Relaxed structures: P63/mmc V2GaC(0001) on P-6m2 WC(10-10)

8 cells of V2GaC(0001) on 7 of WC(10-10), with [11-20] along [1-210]; the film is strained by −0.2% and −1.7% in the plane and +0.7% along its normal. The learned potential PET-MAD placed the film on the substrate, for up to three pairs of terminations. DFT then relaxed up to 6 Å on each side of the interface, with the rest of the substrate held and the rest of the film rigid, and the same atoms of each slab alone.

The interface (51 C, 16 Ga, 32 V and 35 W atoms), relaxed in r2SCAN+rVV10:
134
Lattice="0 2.9049 0 -19.8301 0 0 0 0 38.4" pbc="T T F"
W -17 2.905 7.552
W -14.167 2.905 7.552
W -11.334 2.905 7.552
W -8.501 2.905 7.552
W -5.668 2.905 7.552
W -2.835 2.905 7.552
W -0.002 2.905 7.552
C -18.417 1.452 8.278
C -15.584 1.452 8.278
C -12.751 1.452 8.278
C -9.919 1.452 8.278
C -7.086 1.452 8.278
C -4.253 1.452 8.278
C -1.42 1.452 8.278
W -16.999 1.453 9.983
W -14.166 1.453 9.983
W -11.333 1.453 9.983
W -8.5 1.453 9.983
W -5.667 1.453 9.983
W -2.834 1.453 9.983
W -0.001 1.453 9.983
C -18.419 0 10.839
C -15.586 0 10.839
C -12.753 0 10.839
C -9.92 0 10.839
C -7.087 0 10.839
C -4.254 0 10.839
C -1.421 0 10.839
W -16.997 0 12.513
W -14.164 0 12.513
W -11.332 0 12.513
W -8.499 0 12.513
W -5.666 0 12.513
W -2.833 0 12.513
W 0 0 12.513
C -18.414 1.453 13.352
C -15.581 1.453 13.352
C -12.748 1.453 13.352
C -9.915 1.453 13.352
C -7.082 1.453 13.352
C -4.249 1.453 13.352
C -1.416 1.453 13.352
W -19.825 1.452 15.035
W -17.001 1.452 15.029
W -14.161 1.452 15.027
W -11.335 1.452 15.018
W -8.493 1.452 15.026
W -2.834 1.452 15.014
W -5.668 1.452 15.052
C -15.58 0 15.827
C -9.921 0 15.818
C -1.399 0 15.839
C -18.417 0 15.902
C -12.753 0 15.885
C -7.067 0 15.911
C -4.271 0 15.878
W -16.997 2.905 17.538
W -14.166 2.904 17.549
W -11.316 2.905 17.532
W -8.509 2.905 17.514
W -2.833 2.905 17.472
W -5.652 2.904 17.634
W -0.012 2.905 17.587
C -15.579 1.452 18.143
C -9.906 1.452 18.18
C -1.467 1.452 18.296
C -18.411 1.452 18.494
C -12.693 1.452 18.477
C -4.173 1.452 18.462
C -7.115 1.452 18.552
V -15.462 1.452 20.044
V -10.535 1.452 20.013
V -0.51 1.452 20.042
V -12.914 2.904 20.037
V -3.172 2.904 20.037
V -5.531 1.452 20.092
V -18.052 2.904 20.091
V -7.848 2.904 20.072
C -8.819 1.451 21.127
C -1.436 2.904 21.112
C -13.812 1.452 21.172
C -16.299 2.904 21.16
C -11.303 2.904 21.189
C -18.769 1.452 21.312
C -3.862 1.451 21.255
C -6.325 2.904 21.27
V -17.077 1.452 22.306
V -12.144 1.451 22.292
V -7.197 1.451 22.337
V -2.198 1.451 22.294
V -19.622 2.904 22.33
V -14.621 2.904 22.279
V -9.643 2.904 22.255
V -4.681 2.904 22.332
Ga -15.426 1.451 24.404
Ga -10.474 1.451 24.386
Ga -5.516 1.451 24.422
Ga -0.577 1.451 24.425
Ga -17.914 2.904 24.405
Ga -12.958 2.904 24.401
Ga -8.02 2.904 24.413
Ga -3.024 2.904 24.409
V -17.094 1.451 26.506
V -12.136 1.451 26.506
V -7.179 1.451 26.506
V -2.221 1.451 26.506
V -19.573 2.904 26.506
V -14.615 2.904 26.506
V -9.657 2.904 26.506
V -4.7 2.904 26.506
C -18.749 1.451 27.622
C -13.792 1.451 27.622
C -8.834 1.451 27.622
C -3.877 1.451 27.622
C -16.27 2.904 27.622
C -11.313 2.904 27.622
C -6.355 2.904 27.622
C -1.398 2.904 27.622
V -15.445 1.451 28.734
V -10.487 1.451 28.734
V -5.529 1.451 28.734
V -0.572 1.451 28.734
V -17.923 2.903 28.734
V -12.966 2.903 28.734
V -8.008 2.903 28.734
V -3.051 2.903 28.734
Ga -19.567 0.002 30.834
Ga -14.61 0.002 30.834
Ga -9.652 0.002 30.834
Ga -4.695 0.002 30.834
Ga -17.089 1.454 30.834
Ga -12.131 1.454 30.834
Ga -7.174 1.454 30.834
Ga -2.216 1.454 30.834

The strained slab of P63/mmc V2GaC(0001) alone (16 C, 16 Ga and 32 V atoms), relaxed in r2SCAN+rVV10:
64
Lattice="0 2.9049 0 -19.8301 0 0 0 0 24" pbc="T T F"
V -15.453 1.448 6.659
V -10.495 1.448 6.659
V -5.538 1.448 6.659
V -0.58 1.448 6.659
V -17.932 2.901 6.659
V -12.974 2.901 6.659
V -8.017 2.901 6.659
V -3.059 2.901 6.659
C -18.751 1.448 7.694
C -13.794 1.448 7.694
C -8.836 1.448 7.694
C -3.878 1.448 7.694
C -16.272 2.901 7.694
C -11.315 2.901 7.694
C -6.357 2.901 7.694
C -1.4 2.901 7.694
V -17.096 1.448 8.831
V -12.139 1.448 8.831
V -7.181 1.448 8.831
V -2.224 1.448 8.831
V -19.575 2.901 8.831
V -14.618 2.901 8.831
V -9.66 2.901 8.831
V -4.703 2.901 8.831
Ga -15.437 1.448 10.942
Ga -10.479 1.448 10.942
Ga -5.522 1.448 10.942
Ga -0.564 1.448 10.942
Ga -17.916 2.901 10.942
Ga -12.958 2.901 10.942
Ga -8.001 2.901 10.942
Ga -3.043 2.901 10.942
V -17.097 1.449 13.031
V -12.14 1.449 13.031
V -7.182 1.449 13.031
V -2.224 1.449 13.031
V -19.576 2.901 13.031
V -14.618 2.901 13.031
V -9.661 2.901 13.031
V -4.703 2.901 13.031
C -18.753 1.449 14.148
C -13.795 1.449 14.148
C -8.838 1.449 14.148
C -3.88 1.449 14.148
C -16.274 2.901 14.148
C -11.316 2.901 14.148
C -6.359 2.901 14.148
C -1.401 2.901 14.148
V -15.448 1.448 15.26
V -10.491 1.448 15.26
V -5.533 1.448 15.26
V -0.575 1.448 15.26
V -17.927 2.901 15.26
V -12.969 2.901 15.26
V -8.012 2.901 15.26
V -3.054 2.901 15.26
Ga -17.092 1.452 17.36
Ga -12.135 1.452 17.36
Ga -7.177 1.452 17.36
Ga -2.22 1.452 17.36
Ga -19.571 2.905 17.36
Ga -14.613 2.905 17.36
Ga -9.656 2.905 17.36
Ga -4.698 2.905 17.36
